Relaxed surfaces of Nd2CoGe2 (C2/m)

Miller indices refer to the conventional cell with roughly a = 11.0 Å, b = 4.3 Å, c = 10.5 Å, beta = 119.4°. A slab's termination, or an adsorbate's site, needn't be the most stable one. Unless it was free, the lattice is the bulk crystal's, which may come from another functional.

A (20-1) slab (8 Co, 16 Ge and 16 Nd atoms), relaxed in r2SCAN:
40
Lattice="8.5828 0 0 2.1105 9.197 0 0 0 24.6447" pbc="T T F"
Nd 2.124 7.814 7.866
Nd 6.416 7.814 7.866
Nd 2.11 3.701 8.049
Nd 6.402 3.701 8.049
Ge 2.152 0.749 8.203
Ge 6.444 0.749 8.203
Ge 4.273 5.847 8.752
Ge 8.564 5.847 8.752
Co 4.291 1.305 9.215
Co 8.582 1.305 9.215
Co 4.256 8.14 9.875
Co 8.548 8.14 9.875
Ge 4.273 3.597 10.259
Ge 8.564 3.597 10.259
Ge 2.111 8.712 10.912
Ge 6.403 8.712 10.912
Nd 2.135 5.732 11.068
Nd 6.426 5.732 11.068
Nd 2.135 1.746 11.313
Nd 6.426 1.746 11.313
Nd 4.265 7.962 13.332
Nd 8.557 7.962 13.332
Nd 4.265 3.975 13.576
Nd 8.557 3.975 13.576
Ge 4.289 0.995 13.732
Ge 8.58 0.995 13.732
Ge 2.127 6.11 14.385
Ge 6.419 6.11 14.385
Co 2.144 1.567 14.769
Co 6.435 1.567 14.769
Co 2.109 8.402 15.429
Co 6.401 8.402 15.429
Ge 2.128 3.861 15.893
Ge 6.419 3.861 15.893
Ge 4.248 8.958 16.442
Ge 8.539 8.958 16.442
Nd 4.29 6.006 16.595
Nd 8.581 6.006 16.595
Nd 4.276 1.893 16.779
Nd 8.567 1.893 16.779
